Relaxed point defects in Mn3Co8Si5 (Pm-3m)

Each is one defect in a periodic cell, named by the atoms that it adds and removes. Nearby atoms may have rearranged, and its site needn't be the most stable one. Unless it was free, the lattice is the bulk crystal's, which may come from another functional.

One interstitial H atom (Co8HMn3Si5, net moment 18 μB), relaxed in r2SCAN with the lattice free:
17
Lattice="5.614 0.0456 0 0.0457 5.614 0.0001 0 -0.0001 5.6178" pbc="T T T"
Co 1.347 1.411 1.301
Co 4.244 1.466 1.379
Co 1.401 4.309 1.379
Co 4.273 4.337 1.358
Mn 2.804 0.077 2.808
Si 5.563 0.059 2.808
H 1.657 1.722 2.808
Mn 5.626 2.914 2.808
Si 2.939 3.003 2.808
Co 4.244 1.466 4.236
Co 1.401 4.309 4.237
Co 1.347 1.411 4.315
Co 4.273 4.337 4.257
Si 2.811 0.071 5.617
Si 5.589 0.085 5.617
Mn 2.821 2.886 5.617
Si 5.621 2.921 5.617
